Relaxed structures: Pd(111) on Mo2C(101) (ζ-Fe2N structure)

The metal film is strained to fit the substrate, and the learned potential PET-MAD placed it. DFT then relaxed the substrate's upper half and the film's two nearest planes, with the rest of the film rigid.

The substrate's slab alone (24 C and 48 Mo atoms), relaxed in r2SCAN+rVV10:
72
Lattice="-7.0197 0 0 0 -12.0799 0 0 0 29.0922" pbc="T T F"
C -4.729 -9.807 5.515
Mo -6.095 -8.302 5.5
C -4.725 -6.781 5.513
C -4.729 -3.767 5.515
Mo -6.095 -2.262 5.5
C -4.725 -0.741 5.513
C -1.283 -11.378 5.687
Mo -6.236 -11.321 5.655
Mo -6.236 -5.281 5.655
C -1.283 -5.338 5.687
Mo -3.352 -11.323 6.053
Mo -3.352 -5.283 6.053
Mo -3.399 -8.304 6.266
Mo -3.399 -2.264 6.266
Mo -1.224 -9.769 7.119
Mo -1.224 -3.729 7.119
Mo -1.192 -6.74 7.238
Mo -1.192 -0.7 7.238
C -6.771 -8.296 7.381
C -6.771 -2.256 7.381
Mo -5.309 -9.838 7.677
Mo -5.303 -6.77 7.677
Mo -5.309 -3.798 7.677
Mo -5.303 -0.73 7.677
Mo -3.076 -11.364 8.804
Mo -3.107 -8.267 8.815
Mo -3.076 -5.324 8.804
Mo -3.107 -2.227 8.815
C -5.149 -11.341 9.147
C -1.639 -9.799 9.147
C -5.149 -5.301 9.147
C -1.639 -3.759 9.147
Mo -0.207 -11.344 9.407
Mo -0.174 -8.324 9.443
Mo -0.207 -5.304 9.407
Mo -0.174 -2.284 9.443
Mo -5.028 -9.783 10.595
Mo -4.974 -6.751 10.619
Mo -5.028 -3.743 10.595
Mo -4.974 -0.711 10.619
C -3.574 -8.304 10.936
C -0.042 -6.798 10.872
C -3.574 -2.264 10.936
C -0.042 -0.758 10.872
Mo -2.115 -6.786 11.14
Mo -2.115 -0.746 11.14
Mo -2.144 -9.827 11.163
Mo -2.144 -3.787 11.163
Mo -6.925 -11.388 12.394
Mo -6.96 -8.282 12.398
Mo -6.925 -5.348 12.394
Mo -6.96 -2.242 12.398
C -1.979 -11.365 12.646
C -5.508 -9.816 12.638
C -1.979 -5.325 12.646
C -5.508 -3.776 12.638
Mo -4.039 -11.343 12.88
Mo -4.039 -5.303 12.88
Mo -4.011 -8.367 12.981
Mo -4.011 -2.328 12.981
Mo -1.744 -9.634 13.834
Mo -1.744 -3.594 13.834
Mo -1.925 -6.881 14.031
Mo -1.925 -0.841 14.031
C -3.908 -6.756 14.413
Mo -5.931 -6.748 14.387
Mo -5.931 -0.708 14.387
C -3.908 -0.716 14.413
Mo -6.163 -9.817 14.516
Mo -6.163 -3.777 14.516
C -0.405 -8.203 14.704
C -0.405 -2.163 14.704

The strained film alone (56 Pd atoms), relaxed in r2SCAN+rVV10:
56
Lattice="-7.0197 0 0 0 -12.0799 0 0 0 29.0922" pbc="T T F"
Pd -0.318 -12.073 16.738
Pd -4.831 -11.211 16.738
Pd -2.324 -10.348 16.738
Pd -6.836 -9.485 16.738
Pd -4.329 -8.622 16.738
Pd -1.822 -7.759 16.738
Pd -6.335 -6.896 16.738
Pd -3.828 -6.033 16.738
Pd -1.321 -5.171 16.738
Pd -5.833 -4.308 16.738
Pd -3.326 -3.445 16.738
Pd -0.819 -2.582 16.738
Pd -5.332 -1.719 16.738
Pd -2.825 -0.856 16.738
Pd -1.813 -11.802 19.076
Pd -6.326 -10.939 19.076
Pd -3.819 -10.076 19.076
Pd -1.311 -9.213 19.076
Pd -5.824 -8.351 19.076
Pd -3.317 -7.488 19.076
Pd -0.81 -6.625 19.076
Pd -5.323 -5.762 19.076
Pd -2.816 -4.899 19.076
Pd -0.309 -4.036 19.076
Pd -4.821 -3.174 19.076
Pd -2.314 -2.311 19.076
Pd -6.827 -1.448 19.076
Pd -4.32 -0.585 19.076
Pd -3.317 -11.538 21.411
Pd -0.81 -10.675 21.411
Pd -5.323 -9.812 21.411
Pd -2.816 -8.949 21.411
Pd -0.309 -8.086 21.411
Pd -4.821 -7.223 21.411
Pd -2.314 -6.361 21.411
Pd -6.827 -5.498 21.411
Pd -4.32 -4.635 21.411
Pd -1.813 -3.772 21.411
Pd -6.325 -2.909 21.411
Pd -3.818 -2.046 21.411
Pd -1.311 -1.183 21.411
Pd -5.824 -0.321 21.411
Pd -4.821 -11.25 23.658
Pd -2.314 -10.387 23.658
Pd -6.827 -9.524 23.658
Pd -4.32 -8.661 23.658
Pd -1.813 -7.799 23.658
Pd -6.325 -6.936 23.658
Pd -3.818 -6.073 23.658
Pd -1.311 -5.21 23.658
Pd -5.824 -4.347 23.658
Pd -3.317 -3.484 23.658
Pd -0.81 -2.621 23.658
Pd -5.323 -1.759 23.658
Pd -2.816 -0.896 23.658
Pd -0.309 -0.033 23.658
